Relaxed surfaces of Ga2Be3Si6O18 (P6/mcc)

Miller indices refer to the conventional cell with roughly a = 9.4 Å, c = 9.2 Å. A slab's termination, or an adsorbate's site, needn't be the most stable one. Unless it was free, the lattice is the bulk crystal's, which may come from another functional.

A (10-12) slab with BeGa8Si6O22 beyond the crystal's formula (Be16Ga18O112Si36, net moment 2 μB), relaxed in r2SCAN:
182
Lattice="9.3376 0 0 0 18.6081 0 0 0 31.2701" pbc="T T F"
Ga 2.286 16.639 7.413
O 3.659 16.499 8.634
O 1.802 7.226 8.929
Ga 0.537 16.541 9.245
O 5.615 6.855 9.262
O 8.075 16.181 9.268
Ga 3.701 7.041 9.466
O 1.17 14.875 9.838
O 8.393 6.898 9.906
O 3.415 5.335 10.04
Si 0.688 7.231 10.105
Si 4.09 16.58 10.156
Si 6.792 6.572 10.339
O 5.64 16.207 10.321
Si 7.189 15.841 10.539
O 3.633 8.438 10.727
O 0.985 17.763 10.716
O 3.771 18.134 10.717
O 0.842 8.779 10.763
O 5.412 2.661 11.013
O 6.69 5.062 11.035
O 8.622 11.946 11.006
O 7.355 14.323 11.127
O 3.283 15.648 11.217
Ga 4.548 1.125 11.303
O 1.245 6.27 11.324
Ga 0.107 10.393 11.299
Si 1.881 14.82 11.254
Si 2.664 5.458 11.436
Be 2.246 18.428 11.441
Be 2.384 9.122 11.47
O 6.467 7.647 11.565
O 2.772 1.449 11.75
O 1.886 10.735 11.714
O 7.623 16.915 11.72
O 2.193 13.326 11.799
Si 6.229 3.758 11.906
Si 7.81 13.002 11.943
O 2.373 4.027 12.067
Be 6.903 8.955 12.18
Ga 4.551 7.96 12.321
Ga 0.139 17.257 12.338
Be 7.105 18.24 12.258
O 0.895 15.466 12.397
O 7.528 2.98 12.533
O 3.698 6.204 12.476
O 6.512 12.213 12.521
O 5.683 0.251 12.562
O 8.294 9.564 12.581
O 5.623 9.692 12.603
Si 2.436 11.99 12.619
O 8.349 0.418 12.654
Si 2.216 2.619 12.747
O 3.995 11.754 12.856
O 0.677 2.368 13.019
O 2.891 8.75 13.026
O 1.792 18.032 13.026
O 5.349 4.224 13.229
Si 5.456 11.213 13.191
Si 8.507 1.926 13.251
O 8.678 13.482 13.257
Be 4.621 5.641 13.635
Be 0.067 14.923 13.631
O 5.349 7.109 13.954
O 8.74 16.401 14.024
O 1.719 11.963 14.088
Si 5.423 0.173 14.202
O 3.006 2.586 14.171
Si 8.578 9.49 14.214
Si 2.323 8.755 14.532
O 0.731 9.009 14.469
Si 2.355 18.037 14.538
O 3.949 18.276 14.481
O 6.523 17.704 14.628
O 7.519 8.409 14.712
O 5.67 11.141 14.799
O 5.693 1.608 14.878
O 8.284 1.851 14.862
Ga 4.68 3.315 14.916
O 8.3 10.934 14.869
Ga 0.009 12.61 14.912
O 3.964 5.118 15.045
O 0.752 14.392 15.022
Si 6.229 7.59 15.221
O 2.124 16.624 15.247
Si 7.79 16.898 15.226
O 2.58 7.351 15.256
O 1.7 0.628 15.421
O 2.983 9.965 15.394
Be 2.35 11.454 15.537
Be 2.365 2.102 15.615
Be 6.988 2.199 15.733
Be 6.973 11.552 15.655
O 7.638 13.026 15.849
O 6.354 3.689 15.877
Si 3.108 6.064 16.049
O 6.758 6.302 16.014
Si 1.547 15.363 16.044
O 7.214 15.638 16.023
O 5.373 8.535 16.225
O 8.585 17.869 16.249
Ga 9.328 1.044 16.358
O 1.037 2.72 16.401
Ga 4.657 10.338 16.354
O 1.054 11.803 16.408
O 3.645 12.046 16.392
O 3.668 2.513 16.471
O 1.819 5.245 16.558
O 2.815 14.558 16.642
Si 7.015 4.899 16.738
Si 6.983 14.225 16.732
O 8.607 4.645 16.801
O 5.389 13.986 16.789
Si 0.759 4.163 17.056
O 6.331 11.068 17.099
Si 3.915 13.481 17.068
O 7.619 1.691 17.182
O 0.598 15.861 17.246
O 3.989 6.545 17.316
Be 4.716 8.012 17.635
Be 9.271 17.339 17.639
O 0.66 0.172 18.013
O 3.988 9.43 18.041
Si 0.83 11.728 18.019
Si 3.882 2.441 18.079
O 6.446 4.904 18.244
O 7.546 14.23 18.244
O 8.66 11.286 18.251
O 5.342 1.9 18.414
Si 7.122 11.034 18.523
O 0.989 13.236 18.617
O 2.826 1.441 18.749
Si 6.901 1.664 18.651
O 3.714 3.961 18.667
O 1.043 4.09 18.689
O 1.809 10.674 18.737
O 3.655 13.403 18.708
O 5.64 7.45 18.794
Ga 4.786 5.694 18.949
Ga 9.199 15.005 18.932
O 8.443 16.796 18.873
Be 2.233 14.022 19.012
Be 2.435 4.699 19.09
O 6.965 9.627 19.203
Si 1.528 0.652 19.327
Si 3.108 9.896 19.364
O 7.145 0.327 19.471
O 6.566 12.205 19.52
O 1.715 15.347 19.55
O 7.452 2.919 19.556
O 2.871 6.007 19.705
Be 6.953 4.532 19.8
Si 6.674 8.195 19.834
Be 7.092 13.834 19.829
O 8.092 7.384 19.946
Ga 9.231 3.261 19.971
Ga 4.789 12.529 19.967
Si 7.457 17.442 20.016
O 6.055 16.614 20.053
O 1.983 17.939 20.143
O 2.647 8.592 20.236
O 0.716 1.708 20.264
O 3.926 10.992 20.257
O 8.495 4.875 20.507
O 5.704 5.216 20.543
O 5.567 14.127 20.553
O 8.353 14.499 20.554
Si 2.149 16.421 20.731
Si 2.545 7.081 20.931
O 3.698 16.055 20.949
Si 5.248 15.682 21.114
Si 8.649 6.423 21.165
O 5.922 8.318 21.23
O 0.944 6.755 21.364
O 8.167 17.387 21.432
Ga 5.637 6.612 21.804
O 3.723 6.799 22.008
Ga 8.801 15.72 22.025
O 1.262 16.08 22.002
O 7.536 6.428 22.341
O 5.678 15.763 22.637
Ga 7.052 15.623 23.857
